Relaxed structures from a DFT study of La on Hf's site in a stack of monoclinic HfO2(010) between TiN(001) electrodes

They can include metastable forms and reference structures, such as a clean host or a free molecule. Learned potentials proposed many of the starting structures, and made any amorphous part.

A periodic cell (Hf55LaN60O112Ti60), relaxed in r2SCAN:
288
Lattice="10.59 0 0 3.6134 10.0883 0 0.1023 0.1834 29.9502" pbc="T T T"
Ti 7.374 0.655 0.05
Ti 3.287 1.381 0.026
N 10.059 4.474 -0.001
Ti 8.022 4.894 0.022
N 5.954 5.3 0.022
N 12.414 6.152 0.029
Ti 6.277 7.403 0.024
Ti 8.644 9.096 0.011
N 6.572 9.474 0.023
N 9.409 0.239 0.072
N 5.304 1.084 0.071
Ti 9.696 2.356 0.074
Ti 5.7 3.17 0.057
Ti 1.475 4.106 0.069
N 10.706 8.661 0.073
Ti 4.472 9.834 0.073
Ti 12.691 8.246 0.169
N 7.372 0.675 2.139
N 3.261 1.502 2.086
Ti 1.206 1.922 2.098
N 9.741 2.365 2.121
Ti 7.691 2.788 2.128
N 5.634 3.193 2.106
Ti 3.577 3.625 2.072
N 1.519 4.027 2.113
Ti 10.06 4.475 2.115
N 8.001 4.881 2.104
Ti 5.948 5.3 2.11
N 3.891 5.712 2.096
Ti 12.415 6.116 2.144
N 10.366 6.56 2.128
Ti 8.311 6.977 2.117
N 6.265 7.384 2.103
Ti 4.219 7.795 2.1
N 12.731 8.237 2.134
N 8.618 9.072 2.131
Ti 6.579 9.479 2.13
N 4.507 9.907 2.118
Ti 9.422 0.274 2.158
Ti 5.311 1.079 2.156
Ti 10.651 8.653 2.17
N 9.427 0.252 4.235
N 5.316 1.092 4.239
Ti 3.26 1.513 4.213
N 1.208 1.928 4.199
Ti 9.742 2.357 4.221
N 7.684 2.777 4.234
Ti 5.627 3.204 4.194
N 3.576 3.607 4.21
Ti 1.52 4.035 4.213
N 10.054 4.456 4.244
Ti 8 4.877 4.245
N 5.944 5.287 4.227
Ti 3.894 5.701 4.238
N 12.424 6.132 4.244
N 8.312 6.972 4.247
Ti 6.256 7.379 4.239
N 4.201 7.807 4.211
Ti 12.73 8.235 4.246
N 6.564 9.49 4.234
Ti 4.507 9.907 4.214
Ti 7.377 0.677 4.261
Ti 10.361 6.554 4.277
N 10.675 8.661 4.266
Ti 8.625 9.06 4.259
Ti 9.441 0.258 6.322
Ti 5.317 1.116 6.319
N 3.261 1.504 6.318
Ti 1.221 1.942 6.285
N 9.74 2.352 6.325
Ti 7.663 2.785 6.334
Ti 3.578 3.592 6.327
N 1.524 4.029 6.335
Ti 5.936 5.264 6.345
N 3.886 5.7 6.336
N 6.254 7.375 6.334
Ti 4.205 7.798 6.316
N 12.737 8.238 6.334
Ti 6.57 9.485 6.35
N 4.512 9.911 6.313
N 7.377 0.679 6.365
N 5.621 3.191 6.375
Ti 10.053 4.448 6.387
N 7.991 4.867 6.356
Ti 12.42 6.126 6.359
N 10.369 6.552 6.357
Ti 8.317 6.96 6.389
Ti 10.664 8.66 6.388
N 8.621 9.082 6.351
Ti 7.383 0.794 8.419
N 5.322 1.096 8.445
Ti 3.246 1.521 8.386
N 1.219 1.931 8.358
Ti 9.793 2.286 8.378
N 7.662 2.778 8.448
Ti 1.545 3.985 8.389
Ti 7.924 4.772 8.41
Ti 3.897 5.691 8.397
Ti 10.406 6.535 8.38
Ti 6.189 7.352 8.379
N 4.202 7.805 8.392
Ti 12.813 8.288 8.372
Ti 8.605 9.165 8.369
Ti 4.503 9.927 8.367
N 9.455 0.254 8.465
N 3.542 3.584 8.45
N 5.928 5.264 8.543
N 12.43 6.164 8.537
N 8.34 6.962 8.541
N 10.661 8.684 8.54
N 6.562 9.459 8.52
Ti 5.565 3.152 8.641
N 10.046 4.437 8.574
O 3.206 1.322 10.42
O 4.501 9.898 10.439
O 7.704 0.638 10.53
O 9.918 2.253 10.459
O 3.842 5.647 10.473
O 6.376 7.312 10.492
O 12.639 8.348 10.537
O 5.234 3.343 10.593
O 12.098 4.248 10.578
O 7.982 4.923 10.575
O 10.433 6.577 10.66
Hf 8.328 6.897 10.73
Hf 10.637 8.949 10.708
O 8.57 8.982 10.683
Hf 10.007 4.149 10.778
Hf 6.404 9.492 10.752
Hf 12.622 6.307 10.861
Hf 9.691 0.335 11.161
Hf 5.692 5.24 11.275
Hf 3.201 3.034 11.38
O 1.643 2.654 12.642
O 5.232 6.676 12.591
O 9.696 4.195 12.783
O 4.128 4.277 12.789
O 12.566 6.162 12.835
O 8.517 6.828 12.842
O 10.971 8.976 12.755
O 3.318 9.104 12.82
O 6.279 9.334 12.793
O 9.287 1.394 12.899
O 4.172 1.729 12.853
O 6.754 4.292 12.874
Hf 4.792 8.078 13.782
Hf 10.732 2.711 13.851
Hf 5.453 3.02 13.854
Hf 9.918 7.81 14.003
Hf 8.241 5.004 14.142
Hf 3.792 0.252 14.205
Hf 2.903 5.2 14.292
Hf 12.694 9.968 14.274
O 5.647 1.144 14.755
O 10.814 0.969 14.866
O 9.983 6.082 14.893
O 4.494 6.276 15.005
O 1.518 3.819 15.16
O 8.608 8.829 15.157
O 9.439 3.667 15.338
O 6.835 3.772 15.327
O 11.252 8.742 15.348
O 6.006 8.854 15.315
O 4.226 3.735 15.354
O 3.319 8.705 15.434
O 2.937 1.216 15.639
O 7.315 6.25 15.595
O 8.201 1.124 15.718
O 12.553 6.236 15.757
Hf 6.456 0.158 16.371
Hf 10.886 5.099 16.429
Hf 5.593 5.205 16.384
Hf 4.743 10.143 16.436
Hf 2.898 2.916 16.82
Hf 8.142 2.884 16.846
Hf 7.309 7.927 16.806
Hf 12.609 7.903 16.896
O 1.167 1.863 17.237
O 6.322 1.875 17.41
O 5.615 6.919 17.496
O 10.84 6.857 17.509
O 9.468 4.355 17.799
O 8.728 9.323 17.769
O 4.328 4.307 17.868
O 1.763 4.376 17.866
O 3.44 9.333 17.912
O 6.911 4.294 17.967
O 6.106 9.346 17.958
O 11.353 9.292 17.968
O 8.199 6.911 18.341
O 8.85 1.754 18.36
O 3.723 1.882 18.356
O 2.949 6.897 18.372
Hf 5.526 2.93 18.995
Hf 9.94 7.935 18.979
Hf 4.673 7.958 19.037
La 10.868 2.859 19.082
Hf 3.772 0.122 19.423
Hf 8.215 5.139 19.434
Hf 2.975 5.174 19.463
Hf 12.613 10.152 19.46
O 10.759 0.902 20.112
O 5.536 1.158 20.067
O 4.71 6.19 20.083
O 9.98 6.215 20.09
O 6.813 3.75 20.473
O 5.968 8.826 20.47
O 8.6 8.83 20.546
O 11.221 8.814 20.506
O 4.215 3.759 20.573
O 1.652 3.91 20.622
O 3.314 8.679 20.591
O 9.374 3.873 20.704
O 2.867 1.177 20.911
O 7.3 6.216 20.907
O 12.623 6.276 20.946
O 8.159 1.157 21.01
Hf 6.409 0.148 21.61
Hf 5.616 5.145 21.596
Hf 10.885 5.211 21.612
Hf 4.742 10.21 21.625
Hf 7.313 7.926 21.994
Hf 12.625 7.962 22.04
Hf 2.902 2.887 22.051
Hf 8.205 2.876 22.13
O 1.135 1.895 22.659
O 5.566 6.9 22.703
O 6.418 1.824 22.823
O 10.919 6.867 22.784
O 4.316 4.3 23.114
O 6.939 4.271 23.118
O 9.624 4.387 23.122
O 6.131 9.337 23.102
O 11.388 9.34 23.144
O 3.445 9.42 23.088
O 8.722 9.368 23.104
O 1.75 4.264 23.176
O 8.241 6.885 23.456
O 3.713 1.853 23.647
O 9.264 1.851 23.57
O 2.95 6.982 23.614
Hf 10.879 3.05 24.211
Hf 9.928 7.94 24.185
Hf 4.71 8.105 24.166
Hf 5.452 2.919 24.279
Hf 2.99 5.231 24.564
Hf 8.186 5.162 24.598
Hf 7.336 10.097 24.643
Hf 12.607 10.117 24.659
O 5.199 1.269 25.547
O 11.871 4.861 25.523
O 4.752 6.574 25.547
O 0.928 1.854 25.65
O 6.798 3.941 25.616
O 9.61 6.37 25.604
O 8.548 8.74 25.62
O 11.143 8.896 25.596
O 5.852 9.077 25.637
O 9.371 3.787 25.671
O 4.137 3.982 25.738
O 3.288 8.871 25.711
O 7.962 1.365 25.775
Hf 9.997 10.168 26.639
Hf 6.029 5.443 26.932
Hf 10.526 4.883 27.058
Hf 7.916 2.876 27.214
Hf 8.485 7.283 27.241
Hf 4.566 8.151 27.204
Hf 1.157 1.836 27.626
O 3.185 1.821 27.819
Hf 3.714 3.751 27.771
O 8.122 5.075 27.757
O 6.431 7.373 27.774
O 9.874 2.792 27.906
O 5.832 3.514 27.901
O 1.637 4.03 27.906
O 4.111 5.932 27.864
O 10.379 6.672 27.948
O 8.899 9.171 28.003
O 4.492 9.999 27.953
O 7.34 1.089 28.071
N 4.276 7.999 29.782
N 1.284 2.067 29.906
N 7.803 2.979 29.912
N 3.686 3.795 29.895
Ti 3.988 5.987 29.946
Ti 10.492 6.759 29.943
N 8.414 7.161 29.887

A periodic cell (Hf55LaN60O112Ti60), relaxed in HSE06:
288
Lattice="10.59 0 0 3.6134 10.0883 0 0.1023 0.1834 29.9502" pbc="T T T"
Ti 3.297 1.357 0.05
N 10.057 4.479 0.018
Ti 3.901 5.831 0.022
Ti 10.381 6.573 0.011
Ti 8.652 9.088 0.039
N 9.409 0.235 0.102
Ti 7.372 0.653 0.068
N 5.295 1.081 0.098
Ti 9.674 2.358 0.113
Ti 5.716 3.18 0.096
Ti 12.059 4.126 0.108
Ti 8.03 4.896 0.056
N 5.952 5.302 0.061
N 12.412 6.154 0.057
Ti 6.273 7.397 0.067
N 10.708 8.656 0.104
N 6.574 9.48 0.051
Ti 4.468 9.812 0.104
Ti 12.688 8.243 0.213
N 7.371 0.672 2.146
N 3.263 1.5 2.089
Ti 1.212 1.924 2.118
N 9.743 2.365 2.134
Ti 7.689 2.788 2.14
N 5.633 3.193 2.115
Ti 3.572 3.634 2.086
N 1.519 4.023 2.127
Ti 10.069 4.478 2.121
N 8.002 4.88 2.119
Ti 5.951 5.299 2.135
N 3.893 5.71 2.108
N 10.367 6.558 2.14
Ti 8.311 6.981 2.141
N 6.269 7.38 2.125
Ti 4.228 7.792 2.104
N 8.616 9.071 2.143
N 4.505 9.908 2.131
Ti 9.416 0.278 2.179
Ti 5.309 1.071 2.181
Ti 12.412 6.105 2.164
N 12.729 8.237 2.155
Ti 10.637 8.645 2.189
Ti 6.59 9.469 2.156
N 9.427 0.248 4.231
N 5.319 1.088 4.237
Ti 3.252 1.517 4.223
N 1.209 1.924 4.197
Ti 9.743 2.351 4.21
N 7.688 2.773 4.235
Ti 5.638 3.216 4.175
N 3.579 3.602 4.205
Ti 1.514 4.04 4.194
N 10.056 4.452 4.246
N 5.946 5.283 4.225
N 12.426 6.129 4.244
N 8.314 6.968 4.25
Ti 6.247 7.364 4.246
N 4.201 7.803 4.218
N 6.564 9.49 4.231
Ti 4.488 9.894 4.218
Ti 7.399 0.681 4.278
Ti 8.006 4.867 4.261
Ti 3.896 5.702 4.255
Ti 10.364 6.544 4.301
Ti 12.734 8.235 4.252
N 10.676 8.66 4.263
Ti 8.633 9.044 4.255
Ti 9.445 0.253 6.3
Ti 5.312 1.117 6.285
N 3.262 1.5 6.308
Ti 1.236 1.949 6.254
N 9.743 2.346 6.311
Ti 7.658 2.784 6.321
Ti 3.582 3.587 6.303
N 1.529 4.02 6.32
N 7.994 4.86 6.342
Ti 5.942 5.257 6.327
N 3.887 5.696 6.324
Ti 12.411 6.113 6.344
N 10.37 6.548 6.34
N 6.257 7.366 6.322
Ti 4.212 7.785 6.307
N 12.738 8.234 6.322
N 8.624 9.079 6.336
Ti 6.588 9.474 6.332
N 4.518 9.906 6.301
N 7.38 0.67 6.353
N 5.622 3.188 6.361
Ti 10.06 4.45 6.386
Ti 8.324 6.952 6.375
Ti 10.646 8.646 6.377
N 1.224 1.932 8.33
Ti 9.812 2.258 8.348
Ti 10.414 6.525 8.341
Ti 6.173 7.351 8.345
Ti 12.841 8.302 8.338
Ti 8.603 9.175 8.337
Ti 4.504 9.929 8.333
N 9.457 0.246 8.44
Ti 7.388 0.803 8.378
N 5.327 1.081 8.415
Ti 3.25 1.529 8.356
N 7.665 2.769 8.427
N 3.537 3.579 8.422
Ti 1.55 3.957 8.362
Ti 7.909 4.74 8.375
Ti 3.909 5.664 8.362
N 4.204 7.799 8.375
N 5.931 5.259 8.515
N 12.43 6.158 8.512
N 8.349 6.956 8.516
N 10.659 8.673 8.51
N 6.569 9.45 8.498
Ti 5.553 3.15 8.624
N 10.05 4.426 8.552
O 3.203 1.318 10.389
O 9.919 2.242 10.424
O 3.847 5.645 10.436
O 4.505 9.893 10.405
O 7.716 0.623 10.495
O 12.101 4.233 10.544
O 7.987 4.914 10.545
O 6.38 7.304 10.464
O 12.639 8.34 10.508
O 5.225 3.346 10.561
O 10.435 6.569 10.624
O 8.571 8.969 10.641
Hf 10.006 4.136 10.746
Hf 8.331 6.885 10.683
Hf 10.64 8.939 10.669
Hf 6.407 9.484 10.723
Hf 12.624 6.294 10.819
Hf 9.696 0.326 11.136
Hf 5.681 5.24 11.262
Hf 3.202 3.015 11.376
O 1.645 2.665 12.639
O 5.232 6.679 12.574
O 10.946 8.959 12.72
O 4.18 1.729 12.842
O 9.692 4.185 12.761
O 4.132 4.273 12.773
O 12.575 6.135 12.796
O 8.531 6.823 12.819
O 3.321 9.102 12.816
O 6.287 9.336 12.774
O 9.311 1.386 12.879
O 6.75 4.287 12.862
Hf 10.728 2.722 13.841
Hf 4.8 8.077 13.768
Hf 5.45 3.026 13.851
Hf 9.914 7.813 13.987
Hf 8.241 5.012 14.12
Hf 3.786 0.257 14.199
Hf 2.9 5.204 14.276
Hf 12.711 9.982 14.272
O 5.624 1.156 14.767
O 10.797 0.991 14.882
O 9.971 6.088 14.888
O 4.488 6.282 14.991
O 8.608 8.838 15.143
O 1.511 3.829 15.158
O 9.431 3.678 15.324
O 4.217 3.75 15.345
O 6.828 3.785 15.319
O 11.256 8.756 15.33
O 6.008 8.866 15.305
O 3.326 8.721 15.433
O 2.918 1.226 15.623
O 7.305 6.256 15.582
O 8.184 1.137 15.697
O 12.543 6.245 15.737
Hf 6.461 0.163 16.364
Hf 10.885 5.108 16.421
Hf 5.591 5.213 16.377
Hf 4.75 10.15 16.435
Hf 2.897 2.917 16.819
Hf 8.14 2.888 16.839
Hf 7.311 7.926 16.801
Hf 12.612 7.904 16.89
O 1.187 1.857 17.262
O 6.338 1.872 17.42
O 5.623 6.92 17.494
O 10.853 6.859 17.51
O 9.471 4.35 17.794
O 8.735 9.316 17.765
O 4.33 4.302 17.866
O 1.762 4.372 17.864
O 3.449 9.332 17.916
O 6.912 4.291 17.964
O 6.112 9.34 17.955
O 11.36 9.288 17.962
O 8.871 1.754 18.341
O 3.742 1.879 18.345
O 8.21 6.911 18.332
O 2.962 6.894 18.359
Hf 5.525 2.93 18.995
Hf 9.942 7.936 18.978
Hf 4.673 7.956 19.037
La 10.863 2.868 19.078
Hf 3.773 0.128 19.425
Hf 8.215 5.144 19.433
Hf 2.973 5.178 19.464
Hf 12.616 10.162 19.458
O 10.731 0.934 20.147
O 5.522 1.165 20.081
O 4.698 6.195 20.095
O 9.969 6.219 20.097
O 6.808 3.76 20.477
O 5.965 8.836 20.472
O 8.597 8.838 20.547
O 11.219 8.827 20.504
O 4.208 3.769 20.576
O 1.643 3.911 20.631
O 3.309 8.691 20.583
O 9.37 3.88 20.704
O 2.852 1.185 20.905
O 7.289 6.22 20.901
O 12.609 6.279 20.936
O 8.143 1.167 21.005
Hf 6.411 0.154 21.615
Hf 5.617 5.144 21.603
Hf 10.881 5.212 21.618
Hf 4.742 10.216 21.627
Hf 7.313 7.92 21.997
Hf 12.625 7.96 22.038
Hf 2.897 2.887 22.061
Hf 8.207 2.877 22.139
O 1.151 1.885 22.689
O 5.58 6.895 22.715
O 6.433 1.822 22.84
O 10.93 6.865 22.792
O 4.32 4.29 23.125
O 6.942 4.266 23.131
O 9.628 4.372 23.127
O 6.133 9.33 23.106
O 11.389 9.331 23.145
O 3.444 9.409 23.085
O 8.724 9.359 23.111
O 1.752 4.257 23.199
O 8.256 6.88 23.455
O 3.732 1.847 23.647
O 9.271 1.845 23.586
O 2.963 6.975 23.605
Hf 10.88 3.044 24.229
Hf 9.93 7.936 24.194
Hf 4.707 8.104 24.168
Hf 5.456 2.916 24.294
Hf 2.998 5.234 24.579
Hf 8.187 5.167 24.617
Hf 7.348 10.093 24.641
Hf 12.599 10.115 24.666
O 5.2 1.262 25.559
O 6.809 3.93 25.636
O 11.893 4.894 25.555
O 9.609 6.374 25.621
O 4.732 6.592 25.572
O 8.558 8.747 25.633
O 11.14 8.902 25.6
O 5.858 9.077 25.642
O 0.952 1.905 25.697
O 9.381 3.798 25.69
O 3.298 8.889 25.709
O 7.972 1.353 25.811
O 4.154 3.998 25.763
Hf 9.996 10.165 26.659
Hf 6.029 5.441 26.94
Hf 10.537 4.886 27.075
Hf 7.918 2.879 27.244
Hf 4.592 8.173 27.199
Hf 8.48 7.277 27.254
Hf 1.156 1.848 27.679
Hf 3.715 3.763 27.811
O 8.115 5.074 27.785
O 6.431 7.371 27.797
O 3.186 1.832 27.879
O 9.873 2.799 27.938
O 5.83 3.528 27.931
O 1.636 4.033 27.941
O 4.126 5.93 27.9
O 10.368 6.668 27.977
O 8.906 9.16 28.029
O 4.497 10.001 27.983
O 7.326 1.094 28.1
N 4.273 8 29.814
N 1.284 2.065 29.939
N 7.802 2.979 29.932
N 3.685 3.8 29.925
N 8.417 7.156 29.923
